Relaxed surfaces of BaAuGa (P63/mmc)

Miller indices refer to the conventional cell with roughly a = 4.5 Å, c = 9.2 Å. A slab's termination, or an adsorbate's site, needn't be the most stable one. Unless it was free, the lattice is the bulk crystal's, which may come from another functional.

A (10-12) slab (10 Au, 10 Ba and 10 Ga atoms), relaxed in LDA:
30
Lattice="4.4984 0 0 0 11.8732 0 0 0 28.5383" pbc="T T F"
Ba 0 4.621 8.191
Ba 2.249 10.439 8.323
Au 2.249 2.235 8.826
Ga 0 8.008 8.887
Ga 0 1.199 9.174
Au 2.249 6.88 9.399
Ga 2.249 4.073 10.642
Au 0 9.943 10.666
Au 0 3.053 11.416
Ga 2.249 8.948 11.441
Ba 2.249 0.489 11.556
Ba 0 6.388 11.732
Ga 0 1.699 13.582
Au 2.249 7.614 13.746
Ba 2.249 4.204 14.269
Ba 0 10.14 14.269
Au 2.249 0.794 14.792
Ga 0 6.709 14.956
Ba 0 2.02 16.806
Ba 2.249 7.919 16.983
Au 0 5.354 17.122
Ga 2.249 11.333 17.097
Ga 2.249 4.335 17.897
Au 0 10.338 17.873
Au 2.249 1.528 19.139
Ga 0 7.209 19.364
Ga 0 0.4 19.652
Au 2.249 6.173 19.712
Ba 2.249 9.842 20.215
Ba 0 3.787 20.347

A (11-24) slab (14 Au, 14 Ba and 14 Ga atoms), relaxed in LDA:
42
Lattice="7.7915 0 0 0 12.6968 0 0 0 25.3225" pbc="T T F"
Ba 7.77 0.109 7.848
Ba 0.021 6.457 7.848
Ga 1.359 3.37 8.144
Ga 6.432 9.719 8.144
Au 6.658 3.159 8.329
Au 1.133 9.507 8.329
Ga 5.07 1.498 9.413
Ba 4.006 4.754 9.445
Ga 2.721 7.846 9.413
Ba 3.785 11.102 9.445
Au 2.532 1.577 9.477
Au 5.259 7.926 9.477
Au 1.382 6.194 10.9
Ga 6.557 6.228 10.928
Au 6.409 12.542 10.9
Ga 1.234 12.577 10.928
Ba 7.79 3.112 11.258
Ba 0.001 9.461 11.258
Ba 3.896 1.567 12.661
Ga 2.643 4.741 12.661
Au 5.22 4.741 12.661
Ba 3.896 7.916 12.661
Au 2.572 11.09 12.661
Ga 5.148 11.09 12.661
Ba 0.001 0.022 14.065
Ba 7.79 6.37 14.065
Au 1.382 3.289 14.423
Ga 6.557 3.254 14.395
Ga 1.234 9.603 14.395
Au 6.409 9.637 14.423
Au 5.259 1.557 15.846
Au 2.532 7.906 15.846
Ga 2.721 1.636 15.909
Ba 4.006 4.729 15.877
Ga 5.07 7.985 15.909
Ba 3.785 11.077 15.877
Au 6.658 6.324 16.993
Au 1.133 12.672 16.993
Ga 1.359 6.113 17.179
Ga 6.432 12.461 17.179
Ba 0.021 3.026 17.475
Ba 7.77 9.374 17.475

A (0001) slab (8 Au, 8 Ba and 8 Ga atoms), relaxed in LDA:
24
Lattice="4.4984 0 0 0 7.7915 0 0 0 33.7183" pbc="T T F"
Ba 0 0.034 8.194
Au 2.249 6.466 10.015
Ga 2.249 1.368 10.122
Ga 0 5.097 10.083
Au 0 2.577 10.231
Ba 2.249 3.933 12.35
Ba 0 7.761 12.389
Au 2.249 1.307 14.57
Ga 0 2.601 14.601
Au 0 5.193 14.628
Ga 2.249 6.493 14.635
Ba 0 0.013 16.856
Ba 2.249 3.883 16.862
Ga 2.249 1.295 19.117
Au 0 2.589 19.149
Ga 0 5.194 19.083
Au 2.249 6.494 19.09
Ba 2.249 3.927 21.329
Ba 0 7.755 21.369
Au 2.249 1.319 23.488
Ga 0 2.527 23.596
Ga 2.249 6.59 23.635
Au 0 5.221 23.704
Ba 2.249 3.862 25.525
